Relaxed crystal structures

KMg2GaF6 (R3m), relaxed in r2SCAN:
{"group": "R3m", "cell": {"a": 5.644, "c": 13.814}, "sites": [["Ga", "3a", 0, 0, 0.025], ["K", "3a", 0, 0, 0.51], ["Mg", "3a", 0, 0, 0.2596], ["Mg", "3a", 0, 0, 0.7578], ["F", "9b", 0.4999, 0.5001, 0.0077], ["F", "9b", 0.5045, 0.4955, 0.5032]]}

Rb2AgGaF6 (Fm-3m), relaxed in r2SCAN:
{"group": "Fm-3m", "cell": {"a": 8.604}, "sites": [["Rb", "8c", 0.25, 0.25, 0.25], ["Ag", "4b", 0.5, 0.5, 0.5], ["Ga", "4a", 0, 0, 0], ["F", "24e", 0.2206, 0, 0]]}

Rb2LiGaF6 (P-6m2), relaxed in r2SCAN:
{"group": "P-6m2", "cell": {"a": 5.922, "c": 9.84}, "sites": [["Rb", "1e", "2/3", "1/3", 0], ["Rb", "1d", "1/3", "2/3", 0.5], ["Rb", "2g", 0, 0, 0.2989], ["Ga", "2h", "1/3", "2/3", 0.1422], ["Li", "2i", "2/3", "1/3", 0.3875], ["F", "3j", 0.1949, 0.8051, 0], ["F", "3k", 0.8169, 0.1831, 0.5], ["F", "6n", 0.4891, 0.5109, 0.2336]]}

Rb2LiGaF6 (Fm-3m), relaxed in PBEsol:
{"group": "Fm-3m", "cell": {"a": 8.156}, "sites": [["Rb", "8c", 0.25, 0.25, 0.25], ["Li", "4b", 0.5, 0.5, 0.5], ["Ga", "4a", 0, 0, 0], ["F", "24e", 0.2354, 0, 0]]}
